Relaxed structures: amorphous Hf37La31Al25Ta7 oxide

A learned potential made each cell by melting and quenching, and DFT then relaxed it at 0 K.

A cell of the glass, with its volume free (Al9Hf14La11O63Ta2), relaxed in r2SCAN+rVV10:
99
Lattice="11.085 0 0 0 11.085 0 0 0 11.085" pbc="T T T"
O 8.036 1.449 0.226
O 9.398 4.032 0.205
O 8.763 8.469 0.629
O 2.424 5.641 0.777
Al 5.38 6.306 1.04
O 0.301 0.845 1.094
La 1.107 7.518 1.185
O 5.015 8.047 1.242
O 3.407 11.064 1.16
O 3.51 3.143 1.464
O 10.425 6.158 1.512
Hf 1.99 1.738 1.719
O 6.951 6.133 1.803
La 6.163 2.297 2.037
O 0.963 3.546 2.037
Hf 10.178 4.285 2.082
La 9.443 0.453 2.386
O 4.615 5.49 2.44
La 7.414 8.642 2.436
Ta 2.799 4.748 2.483
O 8.745 2.768 2.588
O 1.242 9.035 2.912
O 7.128 0.196 2.976
O 1.902 6.207 3.349
La 3.318 9.96 3.344
Al 6.211 5.626 3.407
O 9.527 9.43 3.443
O 2.09 0.908 3.498
O 4.78 1.335 3.557
O 6.561 3.917 3.804
O 2.836 3.656 4.021
O 9.79 4.681 4.058
O 5.593 9.314 4.129
O 7.039 7.053 4.209
Al 11.081 9.126 4.183
O 10.066 1.444 4.474
Hf 8.689 3.06 4.637
Hf 6.063 0.179 4.728
Hf 3.115 1.928 4.963
O 5.091 5.694 5.025
O 0.03 7.564 5.024
O 3.393 8.058 5.131
Hf 1.811 6.785 5.304
O 7.271 1.752 5.397
Hf 5.372 7.699 5.43
O 0.677 10.181 5.425
La 9.029 6.527 5.538
O 3.995 0.093 5.556
Al 5.862 4.199 5.567
Al 0.026 0.707 5.712
O 4.733 2.85 5.844
O 7.646 4.523 5.872
O 1.411 1.771 6.106
O 7.223 10.481 6.249
O 1.523 5.182 6.281
O 8.903 8.531 6.548
O 9.311 2.787 6.705
O 6.707 6.928 7.009
O 5.22 8.955 7.013
O 10.03 0.277 7.083
Hf 8.159 0.992 7.141
O 1.715 7.868 7.348
La 3.209 10.035 7.377
La 0.58 3.623 7.538
Al 4.918 2.67 7.584
O 5.877 4.218 7.604
Hf 7.263 8.89 7.625
O 9.718 5.313 7.745
Hf 8.119 4.169 7.809
La 10.673 9.186 7.926
O 6.023 1.369 7.956
O 3.384 2.701 8.337
O 3.752 6.076 8.372
Hf 5.745 6.084 8.707
O 1.39 10.64 8.744
O 7.811 10.658 8.754
Ta 2.067 6.888 8.938
O 8.02 2.414 8.971
O 8.649 8.306 9.097
O 1.432 5.098 9.228
O 7.512 5.324 9.359
O 6.009 8.003 9.371
O 10.625 2.249 9.567
O 4.444 10.74 9.574
Hf 6.632 0.868 9.874
O 0.431 7.517 9.853
O 3.097 8.131 10.048
Hf 0.445 0.614 10.129
La 3.299 3.99 10.218
O 10.026 10.424 10.213
Al 9.092 2.57 10.412
La 9.278 6.407 10.436
Al 8.457 9.571 10.357
O 5.125 5.526 10.614
Hf 4.906 9.018 10.588
Al 3.762 0.792 10.721
O 2.248 1.674 10.651
O 5.167 1.88 10.845
O 6.718 10.125 10.979

A cell of the glass, with its volume free (Al9Hf13La12O65Ta3), relaxed in r2SCAN+rVV10:
102
Lattice="11.1738 0 0 0 11.1738 0 0 0 11.1738" pbc="T T T"
Hf 1.193 7.282 0.109
O 8.644 7.261 0.053
O 3.166 6.943 0.218
Al 10.151 1.942 0.262
O 2.959 9.852 0.27
O 5.6 7.794 0.358
O 7.579 10.56 0.623
O 0.613 1.394 0.873
Hf 1.486 3.317 1.062
O 0.851 5.596 1.071
Hf 7.052 6.51 1.085
O 5.922 3.057 1.169
O 3.27 4.234 1.229
Al 7.822 2.875 1.478
O 7.999 4.698 1.471
O 3.229 1.854 1.615
La 9.354 9.115 1.681
O 9.47 2.266 1.899
O 1.61 8.101 2.017
O 5.423 5.649 2.068
Ta 2.798 9.542 2.102
La 10.095 5.196 2.443
O 4.582 10.567 2.381
O 7.445 7.881 2.537
La 3.09 6.11 2.588
O 0.721 3.585 2.94
O 1.922 10.96 2.888
Ta 5.733 4.017 3
O 7.295 2.718 3.182
Hf 3.674 0.966 3.319
La 11.051 1.295 3.341
O 10.338 7.581 3.265
O 9.993 10.535 3.309
O 3.69 8.475 3.601
O 4.053 4.231 3.932
O 6.762 4.969 4.233
La 6.311 8.964 4.202
O 5.216 2.031 4.269
O 1.66 6.207 4.446
O 7.32 10.967 4.395
Al 0.219 7.202 4.628
O 10.29 5.415 4.73
O 2.614 2.2 4.829
Hf 7.33 1.613 4.926
O 1.143 8.78 5.13
Al 2.862 9.125 5.054
O 3.303 10.849 5.126
O 9.289 2.02 5.293
La 1.192 4.209 5.289
Al 4.224 3.047 5.357
La 10.072 9.799 5.417
O 0.4 0.593 5.718
Al 6.278 5.51 5.818
O 5.851 7.199 5.798
O 8.028 8.926 6.107
O 5.037 4.36 6.272
O 10.684 7.347 6.367
Hf 2.28 0.923 6.522
O 3.427 8.393 6.531
Hf 9.514 5.666 6.616
O 6.549 1.622 6.778
O 7.643 5.039 6.797
O 10.663 4.093 6.92
O 3.852 2.317 7.003
Hf 10.22 1.729 7.093
O 9.29 11.143 7.346
O 2.255 4.715 7.416
O 5.727 10.101 7.356
Hf 5.177 8.124 7.503
La 1.447 8.055 7.712
Hf 7.748 9.88 7.807
O 0.987 1.901 7.86
O 3.315 0.082 8.025
Hf 4.062 4.281 8.06
Hf 5.209 0.971 8.164
O 4.913 6.147 8.198
O 9.449 2.674 8.658
O 9.246 6 8.682
O 6.973 8.084 8.705
O 0.748 10.033 8.723
O 9.239 8.998 9.047
O 5.402 2.952 9.103
La 7.645 3.956 9.11
La 0.511 4.219 9.065
O 6.953 0.158 9.257
O 4.161 8.284 9.287
O 1.024 6.614 9.423
Al 8.491 7.415 9.47
Al 10.539 9.897 9.779
O 3.939 4.814 10.042
La 2.051 0.484 10.079
Ta 4.675 6.633 10.202
O 4.441 0.959 10.292
O 2.305 2.839 10.305
O 6.443 5.704 10.404
O 9.88 0.285 10.46
Al 8.087 0.499 10.559
O 8.179 2.207 10.993
Hf 4.291 2.958 11.088
O 10.836 3.559 11.118
O 11.104 8.911 11.13
La 5.431 10.068 11.107

A cell of the glass, with its volume free (Al9Hf14La11O63Ta2), relaxed in r2SCAN+rVV10:
99
Lattice="10.9354 0 0 0 10.9354 0 0 0 10.9354" pbc="T T T"
O 8.232 7.08 0.046
O 10.909 10.209 0
Hf 2.731 3.446 0.343
O 4.427 4.587 0.318
O 6.441 0.75 0.451
Hf 5.626 2.506 0.613
O 8.736 4.366 0.693
Hf 10.869 8.565 1.245
O 9.356 1.022 1.26
O 3.802 10.663 1.429
O 1.633 1.585 1.537
O 6.08 8.773 1.532
O 6.604 5.665 1.587
O 4.003 6.985 1.594
Ta 7.393 7.435 1.669
O 1.888 8.693 1.726
Al 3.837 8.819 1.671
O 2.045 4.661 1.814
O 3.982 2.699 1.916
O 10.599 6.571 1.955
O 8.825 8.78 2.076
Al 3.214 1.146 2.263
O 6.567 2.542 2.422
La 7.416 0.151 2.493
Hf 10.716 1.726 2.526
O 10.659 3.676 2.528
La 8.259 4.083 2.925
La 4.338 5.282 3.05
Hf 0.777 5.405 3.143
O 0.023 9.38 3.275
O 7.986 6.807 3.496
O 3.751 9.018 3.506
O 8.929 1.847 3.71
O 2.316 6.506 3.867
O 3.465 1.117 3.96
Hf 1.772 8.598 3.969
Hf 9.29 8.379 4.129
O 0.295 1.178 4.403
O 6.469 4.587 4.409
O 8.588 10.243 4.418
O 5.783 10.847 4.363
O 10.926 7.243 4.605
Al 4.034 10.414 4.624
La 5.615 2.276 4.807
O 0.739 4.569 4.994
O 3.851 3.913 5.152
O 2.171 10.251 5.16
O 4.997 6.566 5.423
Ta 9.537 0.913 5.479
La 1.944 2.441 5.532
Hf 7.211 6.087 5.543
O 8.078 7.922 5.761
O 7.706 1.392 5.992
O 2.277 7.898 6.04
O 8.736 4.927 6.135
Hf 1.075 6.277 6.073
O 4.419 9.441 6.231
Al 4.002 7.733 6.316
La 6.931 10.016 6.35
O 3.883 1.149 6.464
O 9.65 10.376 6.692
O 10.15 2.156 6.795
Hf 4.504 4.798 6.851
O 5.697 3.124 7.076
O 2.457 5.279 7.093
Hf 2.552 10.412 7.164
O 6.437 5.669 7.403
O 10.613 6.686 7.442
Al 9.73 5.172 7.548
O 1.577 1.309 7.666
O 4.227 6.978 7.933
O 0.231 4.141 8.016
La 7.878 2.532 8.066
O 6.72 8.56 8.183
Hf 4.527 1.743 8.287
O 3.588 3.61 8.327
Al 5.935 7.058 8.332
O 6.32 0.806 8.374
Al 0.236 2.265 8.412
O 1.323 9.565 8.429
Al 1.983 4.379 8.592
La 10.049 8.855 8.61
O 3.849 10.737 8.73
O 8.766 5.04 9.014
O 9.857 1.644 9.403
O 1.357 3.008 9.812
O 8.447 10.142 9.892
O 6.58 3.379 9.986
O 2.23 5.421 10.031
O 5.815 6.558 9.996
La 6.023 9.902 10.014
O 3.966 1.916 10.38
O 0.006 7.558 10.432
Hf 7.338 5.171 10.491
La 2.295 10.573 10.486
Al 9.539 0.379 10.578
Hf 3.878 6.544 10.604
O 3.815 8.615 10.676
La 10.662 5.351 10.778

A cell of the glass, with its volume free (Al10Hf13La11O65Ta3), relaxed in r2SCAN+rVV10:
102
Lattice="11.1144 0 0 0 11.1144 0 0 0 11.1144" pbc="T T T"
La 6.956 6.844 0.317
O 1.52 0.157 0.784
O 7.789 0.339 0.826
Al 1.442 6.376 0.782
O 1.898 8.119 0.784
O 1.201 4.304 0.868
O 5.251 4.321 0.91
O 3.308 1.957 1.219
Ta 10.129 4.72 1.294
Hf 3.227 4.011 1.498
La 10.128 0.741 1.573
O 10.926 9.615 1.563
La 5.696 1.533 1.678
O 8.373 5.234 1.689
O 2.924 6.035 1.695
Hf 3.857 7.995 1.711
O 8.478 8.08 1.729
O 11.089 6.302 1.873
Ta 7.354 9.63 1.856
O 5.915 8.06 2.13
O 3.622 9.913 2.07
O 10.28 3.172 2.357
Hf 2.502 0.353 2.64
O 6.086 10.68 2.774
O 8.831 10.479 2.896
O 7.027 2.797 3.11
O 0.642 0.972 3.209
O 4.377 4.348 3.308
O 2.031 3.5 3.396
La 6.655 5.042 3.371
La 10.204 8.226 3.363
O 4.026 1.295 3.669
O 3.664 7.592 3.699
Hf 0.212 2.759 4.163
O 2.282 10.345 4.283
La 2.252 5.978 4.383
O 7.534 9.021 4.358
La 4.702 9.671 4.47
O 9.508 1.591 4.636
Hf 3.843 3.027 4.641
O 8.294 4.364 4.884
O 10.571 10.102 4.87
Hf 7.733 2.429 4.954
O 0.814 7.561 5.034
Hf 8.639 10.62 4.993
O 8.969 6.838 5.108
O 11.016 4.463 5.242
Al 0.941 10.994 5.194
O 5.721 3.275 5.455
O 7.015 0.625 5.563
O 1.244 1.649 5.569
Al 9.529 5.301 5.734
O 5.51 7.969 5.92
O 2.945 4.202 5.987
Hf 7.49 7.873 6.058
O 4.155 10.924 6.407
Al 0.955 8.367 6.593
O 8.505 9.525 6.701
O 1.143 10.183 6.812
O 6.623 5.629 6.934
Al 6.326 3.919 7.014
O 7.813 2.866 7.091
O 2.628 8.17 7.279
La 1.761 2.812 7.486
O 9.29 5.32 7.56
O 10.869 7.648 7.642
La 5.783 0.828 7.698
Hf 2.941 10.193 7.813
O 10.484 1.924 7.933
La 4.711 7.275 7.97
O 5.113 3.247 8.092
O 7.185 7.747 8.102
O 3.139 1.087 8.5
Hf 9.261 3.462 8.535
Al 7.533 5.961 8.523
O 0.413 4.377 8.584
O 4.82 9.606 8.638
O 7.555 0.113 8.999
La 8.842 9.237 9.012
Hf 10.683 6.352 9.101
O 7.509 4.236 9.241
Al 10.731 1.304 9.541
O 5.823 5.89 9.542
O 8.726 6.73 9.723
O 2.157 10.16 9.771
Hf 5.432 3.935 9.992
O 1.08 2.204 10.051
O 9.243 2.056 10.232
Al 1.356 4.123 10.198
O 1.309 6.014 10.181
O 10.846 8.164 10.208
O 10.55 10.82 10.189
O 3.224 3.823 10.305
Al 7.715 1.147 10.372
Al 5.21 9.587 10.377
Hf 2.835 0.944 10.532
O 6.321 2.195 10.495
O 10.043 4.566 10.558
O 4.634 0.065 10.852
O 4.591 8.016 10.886
O 6.903 9.263 10.993
Ta 0.777 9.463 11.067

A cell of the glass, with its volume free (Al8Hf13La11O62Ta3), relaxed in r2SCAN+rVV10:
97
Lattice="10.97 0 0 0 10.97 0 0 0 10.97" pbc="T T T"
O 8.176 0.757 0.301
O 7.04 8.562 0.297
O 0.458 1.201 0.355
O 0.727 6.019 0.412
O 7.143 4.533 0.53
O 1.665 8.909 0.476
Hf 7.22 2.474 0.649
O 5.274 1.941 0.7
La 5.471 6.193 0.886
O 3.049 0.554 1.295
O 9.273 2.985 1.294
O 1.474 3.284 1.302
O 10.221 9.868 1.353
La 10.516 7.635 1.582
Al 1.676 1.563 1.672
O 5.396 10.49 1.822
O 3.611 5.167 1.859
Hf 1.603 5.213 1.956
Ta 6.775 8.985 2.063
O 5.21 8.003 2.418
La 9.452 0.808 2.481
O 8.071 7.447 2.626
La 3.067 9.33 2.592
O 7.016 2.181 2.69
O 1.853 7.24 2.774
Hf 5.128 1.304 2.915
O 3.93 2.793 2.924
La 8.304 4.459 3.034
O 10.68 5.346 2.956
O 0.796 1.088 3.068
O 6.074 5.088 3.188
O 7.743 10.243 3.17
Hf 4.291 4.564 3.78
O 2.09 4.897 4.039
O 3.338 0.406 4.062
O 1.087 9.517 4.325
Al 2.249 6.659 4.408
Al 8.164 7.465 4.408
O 9.622 3.323 4.584
O 3.963 6.485 4.705
Hf 1.193 0.479 4.92
O 5.752 0.856 4.898
Hf 0.163 4.612 4.856
O 9.389 8.594 4.915
O 4.029 9.049 4.896
O 6.683 8.106 5.037
O 8.627 5.914 5.056
O 0.752 6.821 5.289
O 10.247 0.484 5.417
O 1.229 2.856 5.42
Al 0.103 8.469 5.351
Al 5.023 7.698 5.459
O 4.374 3.648 5.593
La 7.739 10.393 5.617
Ta 4.227 10.797 5.762
O 2.391 10.629 6.518
Al 8.851 5.57 6.745
Hf 2.76 3.22 6.805
O 10.441 4.782 6.817
O 5.551 9.991 6.85
O 3.958 1.412 7.012
La 10.146 2.326 6.971
La 6.026 2.648 7.08
O 0.072 8.806 7.094
O 7.959 1.243 7.228
O 4.991 7.174 7.151
O 2.353 5.14 7.27
O 7.708 4.426 7.419
O 1.448 1.87 7.747
O 9.013 6.918 7.906
O 8.043 9.57 7.98
Al 2.503 0.536 8.166
O 4.29 3.795 8.296
Hf 3.965 5.873 8.313
Ta 9.717 8.685 8.345
La 6.068 8.596 8.809
La 0.599 5.9 8.908
O 2.58 7.331 8.884
Hf 8.137 0.646 9.211
O 1.815 10.16 9.183
O 9.917 10.521 9.194
O 9.666 2.122 9.303
O 6.277 6.207 9.418
O 7.053 2.74 9.516
Hf 7.642 4.739 9.467
O 3.51 1.13 9.556
O 6.22 10.963 9.551
O 1.233 3.826 9.651
O 9.564 4.799 9.937
Al 2.586 8.721 9.918
O 10.496 8.151 9.976
O 3.862 5.512 10.269
O 4.236 9.138 10.367
La 3.408 3.322 10.589
Hf 10.635 3.134 10.685
Hf 0.312 10.289 10.668
Hf 4.661 0.137 10.812

A cell of the glass, with its volume free (Al9Hf13La11O61Ta2), relaxed in r2SCAN+rVV10:
96
Lattice="10.9245 0 0 0 10.9245 0 0 0 10.9245" pbc="T T T"
O 0.425 5.364 0.106
O 2.024 7.558 0.117
Al 5.604 5.949 0.445
La 8.99 4.822 0.54
O 7.245 6.599 0.567
Al 2.59 9.154 0.609
O 1.386 10.442 0.556
O 0.561 2.381 1.036
O 4.283 9.517 0.969
O 7.129 10.762 1.071
Al 9.94 1.465 1.334
La 7.977 8.687 1.472
O 4.2 2.348 1.596
La 2.27 5.736 1.631
O 10.432 8.172 1.746
Hf 5.361 0.486 1.782
O 4.597 5.652 1.841
Al 0.438 9.698 1.91
O 9.104 2.82 2.12
O 10.442 0.134 2.382
O 2.056 9.022 2.447
La 2.178 1.866 2.783
O 9.704 5.367 2.841
O 5.871 9.381 2.828
O 6.204 1.595 3.249
O 3.907 0.219 3.329
La 5.315 3.983 3.392
O 2.455 4.094 3.373
Hf 10.344 7.104 3.596
Hf 3.712 9.143 3.653
O 1.271 6.465 3.796
O 6.836 6.505 3.786
O 8.537 8.419 3.835
Hf 9.568 3.523 3.924
Hf 6.492 8.41 4.434
O 4.487 7.43 4.467
O 7.884 3.982 4.734
Al 1.677 4.994 4.688
O 9.603 1.649 4.769
O 10.852 8.848 4.798
O 4.212 2.612 4.898
Hf 5.325 0.953 4.999
O 1.574 1.212 4.95
O 0.184 4.178 5.172
O 5.171 9.83 5.24
O 2.616 9.288 5.296
Hf 7.507 5.793 5.508
O 9.504 6.664 5.487
O 7.885 10.169 5.537
Hf 1.062 10.431 5.672
O 5.575 5.106 5.765
Al 4.27 6.305 5.829
Ta 9.158 8.769 5.823
O 6.973 1.622 6.027
O 2.809 5.303 5.994
Ta 8.756 1.007 6.276
O 7.207 7.757 6.251
O 10.15 10.446 6.574
O 4.531 0.941 6.919
La 2.75 2.43 6.869
O 9.219 2.54 7.339
La 4.094 9.609 7.314
O 4.38 7.177 7.352
O 1.925 10.832 7.448
O 7.81 5.308 7.529
La 6.449 3.346 7.603
La 10.283 4.97 7.578
O 9.204 8.356 7.698
O 1.403 3.944 8.249
O 8.61 0.243 8.337
O 4.289 3.548 8.438
O 0.951 6.65 8.386
La 3.089 5.728 8.697
La 7.282 7.334 8.823
Al 9.481 9.697 8.819
O 0.152 1.442 9.135
Al 9.285 1.96 9.146
O 5.918 9.608 9.187
O 7.394 2.204 9.298
O 0.145 9.335 9.437
Hf 1.52 0.046 9.46
O 9.895 3.606 9.677
O 9.337 6.489 9.707
O 3.135 9.503 9.654
O 2.618 1.747 9.818
Hf 7.198 0.287 10.038
Hf 0.222 7.266 10.05
Hf 1.013 3.218 10.134
O 8.342 9.255 10.108
O 4.937 7.169 10.225
Al 4.727 8.933 10.265
Hf 4.362 2.862 10.473
O 5.76 4.358 10.611
O 5.357 1.051 10.651
O 9.101 1.065 10.773
O 2.792 4.2 10.75
